Relaxed structures: Sc(0001) on TiAl-ended Ti3AlC(111) (antiperovskite structure)

The metal film is strained to fit the substrate, and the learned potential PET-MAD placed it. DFT then relaxed the substrate's upper half and the film's two nearest planes, with the rest of the film rigid.

The substrate's slab alone (16 Al, 16 C and 48 Ti atoms), relaxed in r2SCAN+rVV10:
80
Lattice="-5.8837 10.1908 0 -11.7673 0 0 0 0 29.7527" pbc="T T F"
C -8.826 1.7 5.5
C -2.943 1.7 5.5
C -11.768 6.795 5.5
C -5.884 6.795 5.5
Ti -10.29 0.854 6.453
Ti -7.363 0.854 6.455
Ti -4.407 0.854 6.453
Ti -1.479 0.854 6.455
Ti -8.827 3.39 6.454
Ti -2.943 3.39 6.454
Ti -13.232 5.949 6.453
Ti -10.305 5.949 6.455
Ti -7.349 5.949 6.453
Ti -4.421 5.949 6.455
Ti -11.769 8.485 6.454
Ti -5.885 8.485 6.454
Al -11.768 3.397 6.577
Al -5.884 3.397 6.577
Al -14.71 8.492 6.577
Al -8.826 8.492 6.577
C -5.884 0 7.68
C 0 0 7.68
C -8.826 5.096 7.68
C -2.942 5.096 7.68
Ti -11.767 1.698 8.925
Al -8.825 1.698 8.925
Ti -5.884 1.698 8.925
Al -2.942 1.698 8.925
Ti -13.238 4.246 8.925
Ti -10.297 4.246 8.925
Ti -7.355 4.246 8.925
Ti -4.413 4.246 8.925
Ti -14.709 6.794 8.925
Al -11.767 6.794 8.925
Ti -8.825 6.794 8.925
Al -5.884 6.794 8.925
Ti -16.18 9.342 8.925
Ti -13.238 9.342 8.925
Ti -10.296 9.342 8.925
Ti -7.355 9.342 8.925
C -11.767 3.397 10.126
C -5.884 3.397 10.126
C -14.709 8.492 10.126
C -8.825 8.492 10.126
Ti -8.825 0.003 11.327
Al -5.884 0.001 11.342
Ti -2.941 0.003 11.327
Al 0 0.001 11.342
Ti -10.294 2.547 11.326
Ti -7.356 2.546 11.327
Ti -4.41 2.547 11.326
Ti -1.473 2.546 11.327
Ti -11.767 5.098 11.327
Al -8.825 5.096 11.342
Ti -5.883 5.098 11.327
Al -2.942 5.096 11.342
Ti -13.235 7.642 11.326
Ti -10.298 7.642 11.327
Ti -7.352 7.642 11.326
Ti -4.415 7.642 11.327
C -8.826 1.698 12.548
C -2.942 1.698 12.548
C -11.768 6.794 12.548
C -5.884 6.794 12.548
Ti -10.313 0.841 13.668
Ti -7.341 0.841 13.668
Ti -4.429 0.841 13.668
Ti -1.457 0.841 13.668
Ti -8.827 3.416 13.667
Ti -2.943 3.416 13.667
Ti -13.255 5.937 13.668
Ti -10.282 5.937 13.668
Ti -7.371 5.937 13.668
Ti -4.399 5.937 13.668
Ti -11.769 8.511 13.667
Ti -5.885 8.511 13.667
Al -11.768 3.397 13.819
Al -5.885 3.397 13.819
Al -14.71 8.493 13.819
Al -8.826 8.493 13.819

The strained film alone (52 Sc atoms), relaxed in r2SCAN+rVV10:
52
Lattice="-5.8837 10.1908 0 -11.7673 0 0 0 0 29.7527" pbc="T T F"
Sc -6.714 0.443 16.102
Sc -3.546 1.227 16.102
Sc -12.145 2.011 16.102
Sc -8.977 2.795 16.102
Sc -5.809 3.579 16.102
Sc -2.641 4.363 16.102
Sc -11.24 5.147 16.102
Sc -8.072 5.931 16.102
Sc -4.904 6.715 16.102
Sc -13.503 7.498 16.102
Sc -10.335 8.283 16.102
Sc -7.167 9.066 16.102
Sc -15.766 9.85 16.102
Sc -11.686 0.187 18.668
Sc -8.518 0.971 18.668
Sc -5.35 1.755 18.668
Sc -2.182 2.539 18.668
Sc -10.781 3.322 18.668
Sc -7.613 4.106 18.668
Sc -4.445 4.89 18.668
Sc -13.044 5.674 18.668
Sc -9.876 6.458 18.668
Sc -6.708 7.242 18.668
Sc -15.307 8.026 18.668
Sc -12.139 8.81 18.668
Sc -8.971 9.594 18.668
Sc -6.709 0.454 21.294
Sc -3.541 1.238 21.294
Sc -12.14 2.022 21.294
Sc -8.972 2.805 21.294
Sc -5.804 3.589 21.294
Sc -2.636 4.373 21.294
Sc -11.235 5.157 21.294
Sc -8.067 5.941 21.294
Sc -4.899 6.725 21.294
Sc -13.498 7.509 21.294
Sc -10.33 8.293 21.294
Sc -7.162 9.077 21.294
Sc -15.761 9.861 21.294
Sc -11.688 0.192 23.887
Sc -8.52 0.976 23.887
Sc -5.352 1.76 23.887
Sc -2.183 2.544 23.887
Sc -10.783 3.328 23.887
Sc -7.614 4.112 23.887
Sc -4.446 4.896 23.887
Sc -13.045 5.68 23.887
Sc -9.877 6.464 23.887
Sc -6.709 7.247 23.887
Sc -15.308 8.031 23.887
Sc -12.14 8.815 23.887
Sc -8.972 9.599 23.887
